Relaxed crystal structures

In2Sn3Bi2 (Pnnm), relaxed in r2SCAN+rVV10:
{"group": "Pnnm", "cell": {"a": 6.618, "b": 10.668, "c": 5.667}, "sites": [["In", "4g", 0.1807, 0.2711, 0], ["Sn", "2a", 0, 0, 0], ["Sn", "4g", 0.4115, 0.8629, 0], ["Bi", "4g", 0.2836, 0.578, 0]]}

Zr6ZnBi2 (P-62m), relaxed in r2SCAN+rVV10:
{"group": "P-62m", "cell": {"a": 7.759, "c": 3.886}, "sites": [["Zr", "3f", 0.3973, 0, 0], ["Zr", "3g", 0.7609, 0, 0.5], ["Zn", "1a", 0, 0, 0], ["Bi", "2d", "1/3", "2/3", 0.5]]}

ScZrBi (I4/mmm), relaxed in PBEsol:
{"group": "I4/mmm", "cell": {"a": 4.178, "c": 16.047}, "sites": [["Sc", "4e", 0, 0, 0.1721], ["Zr", "4c", 0, 0.5, 0], ["Bi", "4e", 0, 0, 0.3571]]}
